Computed properties of AgCu2AsSe4 (P-42m)

This crystal was modelled from AgCu2VSe4 (P-42m; itself a constructed crystal) by replacing V by As.

We optimised the atoms and lattice with plane-wave PBEsol in VASP, keeping the symmetry. We then ran TASK (VASP) on the result. For comparison we relaxed it with the machine-learned potential MACE-MPA-0 and r2SCAN (GPAW).

Computing times, on virtual CPUs of a shared AMD EPYC server
Method | k-points | One run
PBEsol (VASP) | 7×7×6 | not given
r2SCAN (GPAW) | 7×7×6 | 2.1 min on 6 CPUs
TASK (VASP) | 7×7×6 | not given
HSE06 (VASP) | 4×4×4 | not given
sX-LDA (VASP) | 4×4×4 | not given
MACE-MPA-0 | n/a | under 1 s on 1 CPU
One run is the wall time to compute the 8-atom cell from scratch, at fixed geometry with those k-points, plus any analysis of its bands, orbitals and charges, which differs between methods.

TASK is a meta-GGA for band gaps, whose exchange depends strongly on the kinetic energy density, with LDA correlation. The density of states is a broadened average over interpolated bands, and can be 20% or more from the value at the Fermi level itself.

Property | PBEsol | MACE-MPA-0 | r2SCAN | TASK
Formation energy (eV/atom) | 0.014 | 0.022 | 0.013 | n/a
Volume per atom (Å³) | 19.87 | 26.25 | 21.73 | n/a
Bulk modulus (GPa) | 44 | 5 | n/a | n/a
Density of states at E_F (states/eV per atom) | 0.65 | n/a | 0.58 | 0.57
Shear modulus (GPa) | 15 | 6 | n/a | n/a
Debye temperature from elasticity (K) | 189 | 123 | n/a | n/a
Highest phonon at Γ (cm⁻¹) | 202 | 207 | 203 | n/a

It has no band gap in PBEsol, and the states at the Fermi level are mainly Se p and Cu d.

At 0 K, PBEsol finds no imaginary vibration at the zone centre, though r2SCAN finds it unstable, with imaginary vibration at the zone centre (down to 59i cm⁻¹).

The crystal is tetragonal (P-42m). Its primitive cell in extended XYZ format, in Å:
8
Lattice="5.2957 0 0 0 5.2957 0 0 0 5.6675" pbc="T T T"
As 0 0 2.834
Cu 2.648 0 2.834
Cu 0 2.648 2.834
Se 1.621 1.621 1.343
Se 1.621 3.675 4.324
Se 3.675 3.675 1.343
Se 3.675 1.621 4.324
Ag 0 0 0